Relaxed point defects in ZrHfNi2Ge2 (P-4m2)

Each is one defect in a periodic cell, named by the atoms that it adds and removes. Nearby atoms may have rearranged, and its site needn't be the most stable one. Unless it was free, the lattice is the bulk crystal's, which may come from another functional.

Ge in place of one Ni atom (Ge37Hf18Ni35Zr18, charge +3, atomic moments summing to 0.8 μB), loosely relaxed in r2SCAN:
108
Lattice="-4.1278 -12.3835 0 -8.2557 8.2557 -5.8378 4.1278 4.1278 -11.6756" pbc="T T T"
Ge -6.184 6.201 -17.503
Ni -4.12 6.209 -16.041
Ni -4.13 10.345 -16.032
Hf -6.162 -2.087 -14.598
Ge -4.092 -0.039 -14.594
Ge -4.095 4.168 -14.593
Hf -6.167 6.221 -14.594
Hf -2.053 6.2 -14.596
Ge -4.123 8.267 -14.584
Ge -8.245 -0.132 -14.493
Hf -5.952 2.067 -14.421
Ni -2.072 -4.136 -13.158
Ni -2.071 4.127 -13.154
Ni -6.204 -0.027 -13.137
Ni -2.064 -0.015 -13.149
Ni -6.206 4.16 -13.131
Ni -6.194 8.263 -13.147
Ni -2.068 8.255 -13.149
Ge -2.215 -6.198 -11.788
Zr -4.154 -4.112 -11.684
Zr -0.023 -4.058 -11.746
Ge -6.208 -2.071 -11.667
Ge -2.086 -2.058 -11.678
Zr -4.132 0.003 -11.673
Zr -0.01 -0.012 -11.676
Ge 2.039 2.047 -11.678
Ge -2.082 2.053 -11.678
Zr -4.127 4.13 -11.672
Zr -0.03 4.103 -11.684
Ge -6.201 6.208 -11.661
Ge -2.079 6.192 -11.681
Zr -4.131 8.254 -11.673
Ge -6.188 10.314 -11.685
Zr -8.259 0.006 -11.637
Ge -6.195 2.069 -11.614
Zr -8.26 4.128 -11.629
Ni -4.138 -6.197 -10.215
Ni -8.26 -2.065 -10.2
Ni -4.137 -2.062 -10.209
Ni -0.005 -2.091 -10.195
Ni -0.013 2.05 -10.211
Ni -8.262 2.065 -10.181
Ni -4.139 2.064 -10.199
Ni -4.135 6.192 -10.201
Ge 0.142 -6.193 -10.093
Ge -8.254 -4.124 -8.756
Ge -4.149 -4.115 -8.759
Hf -10.331 -2.064 -8.791
Hf -6.195 -2.059 -8.758
Hf -2.101 -2.044 -8.765
Ge -4.143 0.009 -8.754
Ge -0.015 -0.009 -8.753
Hf 2.029 2.045 -8.77
Hf -2.077 2.059 -8.762
Ge -4.135 4.13 -8.755
Ge -0.022 4.11 -8.764
Hf -6.192 6.199 -8.752
Hf -2.073 6.189 -8.762
Hf -2.178 -6.19 -8.714
Ge -8.254 -0.003 -8.739
Hf -6.193 2.073 -8.734
Ge -8.262 4.136 -8.733
Ge 0.009 -3.993 -8.647
Ni -2.047 -8.255 -7.329
Ni -10.323 -4.106 -7.293
Ni -6.181 -4.132 -7.316
Ni -2.048 -4.13 -7.324
Ni -10.324 -0.021 -7.289
Ni -6.19 0.004 -7.308
Ni -2.069 -0.002 -7.315
Ni -6.191 4.142 -7.299
Ni -2.056 4.125 -7.32
Zr -4.124 -8.259 -5.852
Ge -10.184 -2.064 -5.914
Ge -2.067 2.062 -5.854
Ge -6.175 -6.203 -5.843
Ge -2.064 -6.192 -5.818
Zr -8.224 -4.155 -5.839
Zr -4.123 -4.13 -5.84
Ge -6.182 -2.064 -5.849
Ge -2.064 -2.058 -5.833
Zr -8.229 0.03 -5.831
Zr -4.128 -0.001 -5.842
Zr -0.005 0.002 -5.847
Ge -6.182 2.077 -5.833
Zr -8.252 4.139 -5.833
Zr -4.117 4.123 -5.848
Ge -6.179 6.188 -5.833
Ni -8.241 -6.203 -4.37
Ni -4.115 -6.202 -4.372
Ni -8.238 -2.065 -4.391
Ni -4.127 -2.075 -4.37
Ni -0.004 -2.056 -4.355
Ni -4.129 2.063 -4.379
Ni 0.001 2.065 -4.382
Hf -2.071 2.059 -2.96
Ge -4.129 -8.262 -2.942
Hf -6.178 -6.201 -2.928
Hf -2.067 -6.193 -2.906
Ge -4.129 -4.135 -2.917
Hf -6.184 -2.069 -2.918
Hf -2.073 -2.072 -2.922
Ge -4.14 0 -2.93
Ge -0.007 0.003 -2.94
Ge -4.127 4.119 -2.928
Ni -2.067 -4.133 -1.457
Ni -2.08 -0.003 -1.484
Zr -0.024 -0.076 -0.074

One Zr vacancy (Ge36Hf18Ni36Zr17, charge -4), relaxed in r2SCAN:
107
Lattice="-4.1278 -12.3835 0 -8.2557 8.2557 -5.8378 4.1278 4.1278 -11.6756" pbc="T T T"
Ni -4.128 6.182 -16.041
Ni -4.126 10.275 -16.014
Ge -8.255 -0.002 -14.704
Ge -4.128 -4.128 -14.591
Hf -6.209 -2.05 -14.621
Ge -4.126 -0.001 -14.593
Hf -6.207 2.045 -14.625
Ge -4.134 4.123 -14.595
Hf -6.189 6.192 -14.597
Hf -2.064 6.194 -14.596
Ge -4.128 8.256 -14.595
Ni -2.066 -4.117 -13.149
Ni -6.181 -0.002 -13.139
Ni -2.055 0.002 -13.142
Ni -6.188 4.125 -13.146
Ni -2.068 4.127 -13.148
Ni -6.192 8.251 -13.142
Ni -2.06 8.25 -13.144
Ge -1.992 -6.264 -11.674
Zr 0.004 -4.159 -11.675
Zr -4.11 -4.142 -11.677
Ge -6.186 -2.07 -11.682
Ge -2.051 -2.065 -11.672
Zr -8.254 -0.005 -11.705
Zr -4.122 -0.003 -11.679
Zr 0.021 0.014 -11.673
Ge -6.191 2.059 -11.681
Ge -2.058 2.067 -11.67
Ge 2.138 2.138 -11.672
Zr -8.254 4.124 -11.682
Zr -4.127 4.128 -11.678
Zr 0.033 4.127 -11.678
Ge -6.195 6.192 -11.668
Ge -2.059 6.188 -11.673
Zr -4.128 8.257 -11.679
Ni -4.138 -6.189 -10.198
Ni 0.001 -6.153 -10.178
Ni -8.252 -2.065 -10.211
Ni -4.122 -2.065 -10.201
Ni 0.005 -2.059 -10.199
Ni -8.253 2.056 -10.213
Ni -4.126 2.06 -10.203
Ni -0.009 2.06 -10.196
Ni -4.128 6.187 -10.207
Hf -2.043 -6.21 -8.784
Ge -8.261 -4.128 -8.755
Ge -4.123 -4.133 -8.758
Ge 0.001 -4.132 -8.759
Hf -6.196 -2.068 -8.762
Hf -2.056 -2.066 -8.757
Ge -8.262 -0.009 -8.766
Ge -4.128 -0.002 -8.753
Hf -6.196 2.061 -8.76
Hf -2.063 2.066 -8.751
Hf 2.084 2.077 -8.78
Ge -8.258 4.124 -8.756
Ge -4.137 4.129 -8.752
Ge -0.004 4.127 -8.753
Hf -2.07 6.194 -8.756
Hf -10.336 -2.083 -8.737
Ge 0.004 0.006 -8.744
Hf -6.21 6.209 -8.732
Ni -2.07 -8.257 -7.303
Ni -10.277 -4.131 -7.339
Ni -6.185 -4.128 -7.311
Ni -2.063 -4.127 -7.308
Ni -10.313 0.006 -7.317
Ni -6.19 -0.005 -7.313
Ni -2.065 -0.001 -7.306
Ni -6.188 4.113 -7.314
Ni -2.072 4.129 -7.305
Zr -4.13 -8.257 -5.839
Ge -6.201 -6.188 -5.834
Ge -2.064 -6.196 -5.844
Zr -8.288 -4.128 -5.842
Zr -4.126 -4.127 -5.841
Ge -10.396 -2.14 -5.839
Ge -6.198 -2.068 -5.837
Ge -2.064 -2.062 -5.829
Zr -8.271 -0.016 -5.844
Zr -4.128 0.001 -5.833
Zr 0.001 0.002 -5.815
Ge -6.205 2.062 -5.836
Ge -2.073 2.069 -5.825
Ge 2.061 2.064 -5.836
Zr -4.149 4.142 -5.835
Zr -8.257 4.157 -5.837
Ge -6.27 6.266 -5.837
Ni -8.246 -6.197 -4.362
Ni -4.127 -6.188 -4.371
Ni -8.242 -2.062 -4.364
Ni -4.126 -2.067 -4.368
Ni 0.001 -2.073 -4.377
Ni -4.132 2.063 -4.367
Ni -0.002 2.069 -4.374
Ge -4.129 -8.255 -2.917
Hf -6.19 -6.19 -2.918
Hf -2.062 -6.194 -2.922
Ge -4.122 -4.124 -2.915
Hf -6.187 -2.062 -2.918
Hf -2.043 -2.045 -2.893
Ge -4.126 0.001 -2.912
Hf -2.05 2.048 -2.893
Ge -0.001 0 -2.807
Ni -2.066 -4.14 -1.477
Ni -2.102 0.001 -1.497
Ge -2.064 -6.194 0.001

Ni in place of one Ge atom (Ge35Hf18Ni37Zr18, charge -4), relaxed in r2SCAN:
108
Lattice="-4.1278 -12.3835 0 -8.2557 8.2557 -5.8378 4.1278 4.1278 -11.6756" pbc="T T T"
Ni -4.124 6.183 -16.043
Ni -4.114 10.326 -16.035
Hf -6.184 2.058 -14.749
Ge -4.123 -4.124 -14.587
Hf -6.186 -2.041 -14.608
Ge -8.268 0.01 -14.583
Ge -4.103 0.007 -14.585
Hf -2.009 2.065 -14.555
Ge -4.102 4.118 -14.594
Hf -6.18 6.169 -14.615
Hf -2.061 6.192 -14.597
Ge -4.122 8.256 -14.594
Ni -6.183 -0.002 -13.156
Ni -6.181 4.119 -13.17
Ni -6.183 8.246 -13.15
Ni -2.058 8.264 -13.151
Ni -2.052 -4.133 -13.138
Ni -2.035 -0.012 -13.119
Ni -2.034 4.138 -13.128
Zr 0.112 -4.235 -11.673
Zr -4.12 -4.126 -11.675
Ge -6.192 -2.061 -11.671
Ge -2.025 -2.096 -11.665
Zr -8.25 -0.005 -11.678
Zr -4.119 -0.01 -11.683
Zr 0.029 -0.002 -11.663
Ge -6.184 2.058 -11.723
Ge -2.046 2.06 -11.656
Ge 2.105 2.103 -11.661
Zr -8.246 4.123 -11.702
Zr -4.121 4.114 -11.694
Zr 0.026 4.135 -11.664
Ge -6.183 6.183 -11.696
Ge -2.062 6.195 -11.672
Zr -4.125 8.259 -11.673
Ge -2.059 -6.187 -11.647
Ge -10.322 -2.064 -11.623
Ni -4.151 -6.187 -10.193
Ni -8.256 -2.067 -10.192
Ni -4.133 -2.066 -10.195
Ni 0.015 -2.075 -10.201
Ni -8.241 2.073 -10.229
Ni -4.114 2.051 -10.205
Ni 0.012 2.064 -10.187
Ni -4.115 6.171 -10.226
Ni -0.113 -6.194 -10.115
Ge -8.271 -4.143 -8.757
Ge -0.011 -4.14 -8.757
Hf -2.056 -2.066 -8.76
Ge -8.268 0.015 -8.759
Ge -4.129 -0.009 -8.753
Hf -6.191 2.045 -8.771
Ge -8.249 4.124 -8.763
Ge -4.123 4.109 -8.758
Hf -6.185 6.14 -8.791
Hf -6.206 -6.185 -8.743
Hf -2.113 -6.191 -8.717
Ge -4.148 -4.116 -8.749
Hf -6.219 -2.062 -8.738
Ge 0.011 -0.007 -8.75
Hf -2.058 2.059 -8.75
Hf 2.081 2.066 -8.744
Ge -0.01 4.122 -8.74
Hf -10.313 -2.063 -8.598
Ni -10.316 -4.247 -7.388
Ni -10.316 0.117 -7.388
Ni -2.08 -8.267 -7.284
Ni -6.208 -4.12 -7.304
Ni -2.081 -4.114 -7.297
Ni -6.194 -0.008 -7.307
Ni -2.057 0.002 -7.307
Ni -6.186 4.094 -7.314
Ni -2.07 4.121 -7.303
Ge -10.311 2.065 -5.853
Ge -6.191 6.184 -5.852
Zr -4.14 -8.254 -5.817
Ge -6.234 -6.159 -5.832
Ge -2.072 -6.188 -5.832
Zr -4.146 -4.114 -5.837
Zr -12.27 -4.023 -5.831
Zr -8.362 -4.022 -5.834
Ni -10.313 -2.064 -5.835
Ge -6.191 -2.058 -5.813
Ge -2.062 -2.06 -5.835
Zr -8.355 -0.105 -5.839
Zr -4.129 0.002 -5.836
Zr 0.011 0.005 -5.831
Ge -6.22 2.028 -5.835
Ge -2.063 2.062 -5.821
Zr -8.246 4.127 -5.833
Zr -4.136 4.127 -5.831
Ni -8.26 -6.188 -4.364
Ni -4.141 -6.174 -4.375
Ni -4.096 -2.054 -4.357
Ni 0.003 -2.078 -4.389
Ni -4.114 2.064 -4.354
Ni -8.133 -2.065 -4.281
Ni 0.009 2.063 -4.348
Hf -2.06 -6.142 -2.951
Ge -4.115 -8.235 -2.91
Hf -6.193 -6.193 -2.912
Ge -4.118 -4.12 -2.909
Hf -2.039 -2.044 -2.913
Ge -4.104 0.014 -2.907
Ge 0.02 -0.013 -2.917
Hf -2.032 2.07 -2.898
Ni -2.049 -4.101 -1.469
Ni -2.042 0.016 -1.461

One Hf vacancy (Ge36Hf17Ni36Zr18, charge -4), relaxed in r2SCAN:
107
Lattice="-4.1278 -12.3835 0 -8.2557 8.2557 -5.8378 4.1278 4.1278 -11.6756" pbc="T T T"
Zr -8.236 0.018 -17.493
Ni -4.122 6.201 -16.051
Ni -4.131 10.307 -16.048
Hf -6.194 -2.028 -14.594
Ge -8.194 0.064 -14.592
Ge -4.195 0.065 -14.595
Hf -2.102 2.066 -14.598
Ge -4.193 4.065 -14.598
Hf -6.189 6.159 -14.595
Hf -2.08 6.179 -14.6
Ge -4.128 8.255 -14.596
Ge -0.013 8.256 -14.595
Ni -2.071 -4.125 -13.152
Ni -6.19 -0.051 -13.109
Ni -2.052 -0.002 -13.144
Ni -2.048 4.132 -13.145
Ni -6.191 4.177 -13.112
Ni -6.188 8.26 -13.145
Ni -2.064 8.25 -13.149
Ge -6.192 2.064 -11.767
Ge -2.064 -6.188 -11.672
Zr -4.127 -4.124 -11.679
Zr 0.012 -4.14 -11.655
Ge -10.317 -2.057 -11.664
Ge -6.193 -2.064 -11.673
Ge -2.065 -2.061 -11.672
Ge 2.061 -2.063 -11.675
Zr -8.239 0.014 -11.697
Zr -4.143 0.015 -11.7
Zr 0.002 0.003 -11.677
Ge -2.063 2.065 -11.673
Ge 2.07 2.069 -11.672
Zr -8.238 4.112 -11.701
Zr -4.141 4.112 -11.705
Zr 0.006 4.131 -11.676
Ge -6.191 6.191 -11.675
Ge -2.069 6.189 -11.675
Zr -4.126 8.257 -11.68
Ni -4.129 -6.192 -10.203
Ni -0.048 -6.19 -10.241
Ni -8.258 -2.069 -10.199
Ni -4.123 -2.07 -10.2
Ni -0.002 -2.05 -10.207
Ni -8.265 2.064 -10.195
Ni -4.115 2.063 -10.193
Ni 0.009 2.068 -10.2
Ni -4.123 6.193 -10.203
Hf -2.026 -6.189 -8.757
Ge 0.06 -4.185 -8.757
Ge -8.258 -4.127 -8.751
Ge -4.124 -4.13 -8.756
Hf -6.192 -2.061 -8.76
Hf -2.048 -2.076 -8.758
Ge -8.259 0.001 -8.757
Ge -4.122 -0.004 -8.764
Ge 0.011 0.001 -8.755
Hf -6.191 2.06 -8.785
Hf -2.058 2.063 -8.759
Hf 2.084 2.079 -8.753
Ge -8.257 4.126 -8.764
Ge -4.127 4.125 -8.764
Ge 0.005 4.131 -8.752
Hf -6.19 6.189 -8.764
Hf -2.063 6.194 -8.759
Hf -10.32 -2.061 -8.737
Ni -2.076 -8.258 -7.301
Ni -10.319 -4.137 -7.324
Ni -6.19 -4.131 -7.314
Ni -2.077 -4.123 -7.303
Ni -10.323 0.008 -7.322
Ni -6.186 0.002 -7.319
Ni -2.059 0 -7.307
Ni -6.19 4.122 -7.319
Ni -2.063 4.126 -7.31
Zr -4.129 -8.253 -5.835
Ge -6.202 -6.189 -5.834
Ge -2.068 -6.19 -5.833
Zr -8.273 -4.111 -5.819
Zr -4.135 -4.124 -5.838
Ge -6.197 -2.062 -5.839
Ge -2.061 -2.067 -5.838
Zr -8.272 -0.016 -5.824
Zr -4.132 -0.003 -5.844
Zr 0.007 -0.001 -5.84
Ge -6.199 2.057 -5.847
Ge -2.066 2.063 -5.835
Zr -8.254 4.127 -5.843
Zr -4.131 4.126 -5.843
Ge -6.194 6.191 -5.838
Ge -10.322 -2.062 -5.745
Ni -8.254 -6.208 -4.373
Ni -4.138 -6.19 -4.364
Ni -8.205 -2.066 -4.408
Ni -4.126 -2.062 -4.367
Ni -0.002 -2.06 -4.364
Ni -4.128 2.06 -4.37
Ni -0.003 2.063 -4.363
Ge -4.138 -8.25 -2.908
Hf -6.214 -6.175 -2.917
Hf -2.069 -6.19 -2.921
Ge -4.137 -4.123 -2.916
Hf -2.064 -2.061 -2.922
Ge -4.134 -0.002 -2.919
Ge -0.002 0.003 -2.912
Hf -2.067 2.067 -2.914
Ni -2.063 -4.122 -1.477
Ni -2.065 0 -1.476

Ge in place of one Zr atom (Ge37Hf18Ni36Zr17, charge -2), relaxed in r2SCAN:
108
Lattice="-4.1278 -12.3835 0 -8.2557 8.2557 -5.8378 4.1278 4.1278 -11.6756" pbc="T T T"
Ni -4.123 6.194 -16.039
Ni -4.125 10.332 -16.047
Ge -4.128 -4.124 -14.59
Hf -6.199 -2.055 -14.607
Ge -8.258 -0.001 -14.602
Ge -4.126 0.002 -14.592
Hf -6.197 2.056 -14.61
Ge -4.128 4.128 -14.596
Hf -6.189 6.193 -14.602
Hf -2.059 6.197 -14.593
Ge -4.129 8.27 -14.604
Ni -2.069 -4.115 -13.15
Ni -6.191 4.126 -13.154
Ni -6.187 8.255 -13.153
Ni -6.183 0.001 -13.138
Ni -2.063 0.001 -13.147
Ni -2.057 4.13 -13.146
Ni -2.069 8.261 -13.149
Ge -2.061 -6.194 -11.672
Zr -4.136 -4.12 -11.677
Zr 0.002 -4.143 -11.679
Ge -6.197 -2.06 -11.674
Ge -2.066 -2.068 -11.674
Zr -8.257 -0.002 -11.67
Zr -4.127 0.001 -11.676
Zr -0.004 -0.008 -11.675
Ge -6.192 2.062 -11.676
Ge -2.061 2.065 -11.669
Ge 2.072 2.068 -11.672
Zr -4.127 4.13 -11.68
Zr 0.017 4.129 -11.676
Ge -6.195 6.193 -11.675
Ge -2.065 6.196 -11.67
Zr -4.133 8.259 -11.678
Ni -4.142 -6.188 -10.198
Ni 0.002 -6.208 -10.211
Ni -8.259 -2.067 -10.2
Ni -4.131 -2.062 -10.201
Ni 0 -2.071 -10.202
Ni -8.253 2.063 -10.206
Ni -4.128 2.065 -10.205
Ni -0.012 2.057 -10.199
Ni -4.134 6.191 -10.205
Hf -2.057 -6.2 -8.772
Ge -4.132 -4.131 -8.758
Ge 0 -4.143 -8.77
Hf -6.196 -2.066 -8.756
Hf -2.062 -2.07 -8.759
Ge -8.258 -0.002 -8.754
Ge -4.129 -0.002 -8.755
Ge -0.001 0.001 -8.757
Hf -6.191 2.062 -8.759
Hf -2.067 2.064 -8.756
Hf 2.072 2.072 -8.769
Ge -8.257 4.125 -8.758
Ge -4.133 4.129 -8.756
Ge -0.004 4.127 -8.755
Hf -2.071 6.196 -8.757
Ge -8.274 -4.127 -8.748
Hf -10.33 -2.072 -8.747
Hf -6.203 6.197 -8.747
Ni -2.07 -8.256 -7.299
Ni -10.328 -4.133 -7.302
Ni -6.194 -4.127 -7.306
Ni -2.062 -4.132 -7.313
Ni -10.312 0.01 -7.315
Ni -6.184 -0.004 -7.31
Ni -2.066 -0.003 -7.312
Ni -6.186 4.115 -7.314
Ni -2.065 4.129 -7.311
Zr -4.13 -8.253 -5.84
Ge -6.196 -6.188 -5.835
Ge -2.065 -6.196 -5.839
Zr -8.271 -4.126 -5.838
Zr -4.126 -4.126 -5.841
Zr 0.002 -4.134 -5.849
Ge -10.33 -2.068 -5.839
Ge -6.194 -2.064 -5.833
Ge -2.062 -2.063 -5.834
Zr -8.248 0.008 -5.839
Zr -4.123 -0.001 -5.835
Zr 0.003 0.001 -5.85
Ge -6.192 2.065 -5.834
Ge -2.064 2.063 -5.831
Ge 2.059 2.066 -5.836
Zr -8.256 4.142 -5.84
Zr -4.124 4.123 -5.837
Ge -6.202 6.196 -5.838
Ge -8.25 8.254 -5.839
Ni -8.248 -6.196 -4.365
Ni -4.128 -6.188 -4.369
Ni -8.24 -2.058 -4.362
Ni -4.122 -2.063 -4.363
Ni 0.003 -2.074 -4.384
Ni -4.123 2.058 -4.359
Ni -0.001 2.07 -4.378
Ge -4.13 -8.253 -2.918
Hf -6.192 -6.188 -2.921
Hf -2.063 -6.191 -2.922
Ge -4.125 -4.126 -2.915
Hf -6.182 -2.06 -2.915
Hf -2.049 -2.056 -2.908
Ge -4.11 0.002 -2.905
Ge 0 0.001 -2.91
Hf -2.054 2.058 -2.904
Ni -2.066 -4.138 -1.477
Ni -2.045 0 -1.462
Ge -2.064 -6.191 0

Ge in place of one Hf atom (Ge37Hf17Ni36Zr18, charge -2), relaxed in r2SCAN:
108
Lattice="-4.1278 -12.3835 0 -8.2557 8.2557 -5.8378 4.1278 4.1278 -11.6756" pbc="T T T"
Ni -4.121 6.203 -16.048
Ni -4.132 10.306 -16.047
Ge -4.128 -4.127 -14.592
Hf -6.193 -2.047 -14.596
Ge -8.258 -0.007 -14.591
Ge -4.128 -0.006 -14.595
Ge -6.187 2.061 -14.597
Hf -2.083 2.066 -14.593
Ge -4.129 4.133 -14.596
Hf -6.19 6.173 -14.598
Hf -2.055 6.201 -14.595
Ge -4.129 8.256 -14.595
Ni -2.06 -4.134 -13.141
Ni -6.188 0.004 -13.146
Ni -2.054 -0.004 -13.145
Ni -6.189 4.119 -13.147
Ni -2.046 4.136 -13.143
Ni -6.192 8.247 -13.146
Ni -2.059 8.259 -13.146
Ge -2.05 -6.191 -11.661
Zr -4.124 -4.124 -11.675
Zr 0.009 -4.133 -11.664
Ge -6.193 -2.054 -11.684
Ge -2.065 -2.06 -11.67
Ge 2.061 -2.062 -11.674
Zr -8.248 0.007 -11.687
Zr -4.134 0.008 -11.686
Zr 0.001 0.003 -11.677
Ge -6.194 2.062 -11.671
Ge -2.063 2.066 -11.672
Ge 2.066 2.065 -11.671
Zr -8.25 4.12 -11.689
Zr -4.131 4.119 -11.689
Zr 0.011 4.132 -11.672
Ge -6.192 6.179 -11.687
Ge -2.063 6.192 -11.675
Zr -4.126 8.255 -11.683
Ni -4.121 -6.191 -10.201
Ni 0.009 -6.193 -10.201
Ni -8.251 -2.067 -10.209
Ni -4.133 -2.061 -10.206
Ni -0.007 -2.05 -10.207
Ni -8.263 2.063 -10.191
Ni -4.12 2.064 -10.192
Ni 0 2.064 -10.204
Ni -4.127 6.189 -10.209
Hf -2.045 -6.191 -8.755
Ge -8.258 -4.128 -8.757
Ge -4.13 -4.124 -8.752
Ge -0.006 -4.121 -8.753
Hf -10.316 -2.064 -8.77
Hf -6.196 -2.061 -8.757
Hf -2.076 -2.055 -8.757
Ge -8.26 0.001 -8.756
Ge -4.133 0.003 -8.755
Ge -0.003 -0.005 -8.756
Hf -2.062 2.065 -8.756
Hf 2.058 2.053 -8.755
Ge -8.257 4.124 -8.758
Ge -4.128 4.126 -8.758
Ge 0.002 4.128 -8.751
Hf -6.191 6.184 -8.767
Hf -2.063 6.194 -8.76
Hf -6.194 2.062 -8.748
Ni -2.078 -8.264 -7.304
Ni -10.317 -4.139 -7.33
Ni -6.196 -4.129 -7.311
Ni -2.08 -4.123 -7.303
Ni -10.321 0.006 -7.324
Ni -6.193 -0.002 -7.306
Ni -2.066 0.003 -7.306
Ni -6.189 4.127 -7.31
Ni -2.064 4.129 -7.311
Zr -4.132 -8.256 -5.838
Ge -6.196 -6.191 -5.837
Ge -2.068 -6.193 -5.834
Zr -12.369 -4.122 -5.83
Zr -8.267 -4.123 -5.831
Zr -4.135 -4.124 -5.838
Ge -10.319 -2.063 -5.84
Ge -6.208 -2.063 -5.829
Ge -2.069 -2.066 -5.838
Zr -8.265 -0.007 -5.832
Zr -4.132 -0.002 -5.837
Zr 0.001 -0.006 -5.841
Ge -6.194 2.063 -5.834
Ge -2.065 2.062 -5.836
Ge 2.062 2.064 -5.837
Zr -8.255 4.128 -5.841
Zr -4.126 4.126 -5.841
Ge -6.193 6.189 -5.838
Ni -8.251 -6.207 -4.371
Ni -4.129 -6.192 -4.368
Ni -8.256 -2.069 -4.365
Ni -4.131 -2.063 -4.361
Ni 0.001 -2.068 -4.369
Ni -4.121 2.06 -4.367
Ni -0.004 2.06 -4.368
Ge -4.129 -8.258 -2.914
Hf -6.186 -6.199 -2.917
Hf -2.068 -6.189 -2.92
Ge -4.132 -4.125 -2.917
Hf -2.063 -2.062 -2.921
Ge -4.129 0 -2.915
Ge 0.001 0 -2.917
Hf -2.06 2.063 -2.915
Ni -2.064 -4.125 -1.473
Ni -2.059 0.001 -1.469

Ni in place of one Zr atom (Ge36Hf18Ni37Zr17, charge -4), relaxed in r2SCAN:
108
Lattice="-4.1278 -12.3835 0 -8.2557 8.2557 -5.8378 4.1278 4.1278 -11.6756" pbc="T T T"
Ni -4.134 6.187 -16.03
Ni -4.117 10.266 -16.009
Hf -6.205 -2.06 -14.606
Ge -8.253 0 -14.619
Ge -4.127 0.002 -14.587
Hf -6.201 2.06 -14.609
Hf -2.064 2.068 -14.583
Ge -4.137 4.129 -14.586
Hf -6.2 6.199 -14.59
Hf -2.072 6.195 -14.584
Ge -4.144 8.268 -14.589
Ge -0.008 8.256 -14.586
Ni -2.067 -4.114 -13.15
Ni -6.177 -0.001 -13.136
Ni -2.061 0.003 -13.136
Ni -6.196 4.133 -13.142
Ni -2.07 4.129 -13.134
Ni -6.201 8.264 -13.142
Ni -2.07 8.251 -13.138
Ge -2.051 -6.208 -11.674
Zr -4.122 -4.14 -11.667
Zr 0.001 -4.143 -11.669
Ge -6.194 -2.068 -11.672
Ge -2.06 -2.061 -11.666
Ge 2.059 -2.062 -11.669
Zr -8.264 -0.005 -11.694
Zr -4.13 0 -11.673
Zr 0.012 0.016 -11.664
Ge -6.2 2.063 -11.674
Ge -2.07 2.069 -11.659
Ge 2.081 2.087 -11.672
Zr -4.134 4.131 -11.67
Ge -6.205 6.197 -11.665
Ge -2.072 6.19 -11.663
Zr -4.14 8.261 -11.674
Zr 0.037 4.129 -11.647
Ni 3.002 4.133 -10.875
Ni -4.177 -6.173 -10.181
Ni 0.014 -6.139 -10.174
Ni -8.262 -2.064 -10.201
Ni -4.132 -2.063 -10.194
Ni -0.003 -2.061 -10.191
Ni -0.047 2.047 -10.18
Ni -8.261 2.057 -10.208
Ni -4.142 2.063 -10.195
Ni -4.145 6.192 -10.199
Hf -2.062 -6.237 -8.792
Ge -0.015 -4.14 -8.754
Hf -6.205 -2.068 -8.753
Hf -2.066 -2.069 -8.752
Ge -8.27 -0.007 -8.758
Hf -6.206 2.062 -8.753
Hf 2.064 2.108 -8.785
Ge -8.263 4.125 -8.755
Ge -8.276 -4.124 -8.748
Ge -4.134 -4.134 -8.749
Hf -10.346 -2.08 -8.731
Ge -4.14 -0.003 -8.746
Ge -0.009 0.008 -8.736
Hf -2.083 2.064 -8.739
Ge -4.15 4.132 -8.744
Ge -0.033 4.129 -8.735
Hf -6.222 6.212 -8.727
Hf -2.091 6.198 -8.744
Ni -2.09 -8.255 -7.267
Ni -10.296 -4.129 -7.324
Ni -6.2 -4.124 -7.3
Ni -2.072 -4.136 -7.308
Ni -10.319 0.009 -7.31
Ni -6.2 -0.004 -7.306
Ni -2.08 -0.005 -7.297
Ni -6.198 4.115 -7.308
Ni -2.09 4.13 -7.293
Zr -4.146 -8.256 -5.827
Ge -6.212 -6.186 -5.825
Ge -2.076 -6.195 -5.838
Zr -8.296 -4.125 -5.833
Zr -4.135 -4.128 -5.838
Zr -0.008 -4.133 -5.842
Ge -10.395 -2.132 -5.831
Ge -6.207 -2.066 -5.829
Ge -2.074 -2.064 -5.828
Zr -8.277 -0.011 -5.836
Zr -4.139 0 -5.824
Zr -0.008 0.004 -5.815
Ge -6.212 2.062 -5.828
Ge -2.085 2.068 -5.82
Ge 2.049 2.065 -5.829
Zr -8.261 4.145 -5.83
Zr -4.16 4.143 -5.826
Ge -6.271 6.262 -5.831
Ni -8.253 -6.195 -4.354
Ni -4.137 -6.185 -4.362
Ni -8.247 -2.057 -4.355
Ni -4.136 -2.064 -4.362
Ni -0.008 -2.073 -4.376
Ni -4.144 2.061 -4.36
Ni -0.013 2.066 -4.366
Ge -4.135 -8.253 -2.912
Hf -6.196 -6.19 -2.91
Hf -2.068 -6.191 -2.919
Ge -4.131 -4.123 -2.911
Hf -2.056 -2.049 -2.906
Ge -4.133 0.002 -2.893
Hf -2.065 2.053 -2.902
Ge -0.009 0 -2.812
Ni -2.066 -4.141 -1.48
Ni -2.106 0.001 -1.511
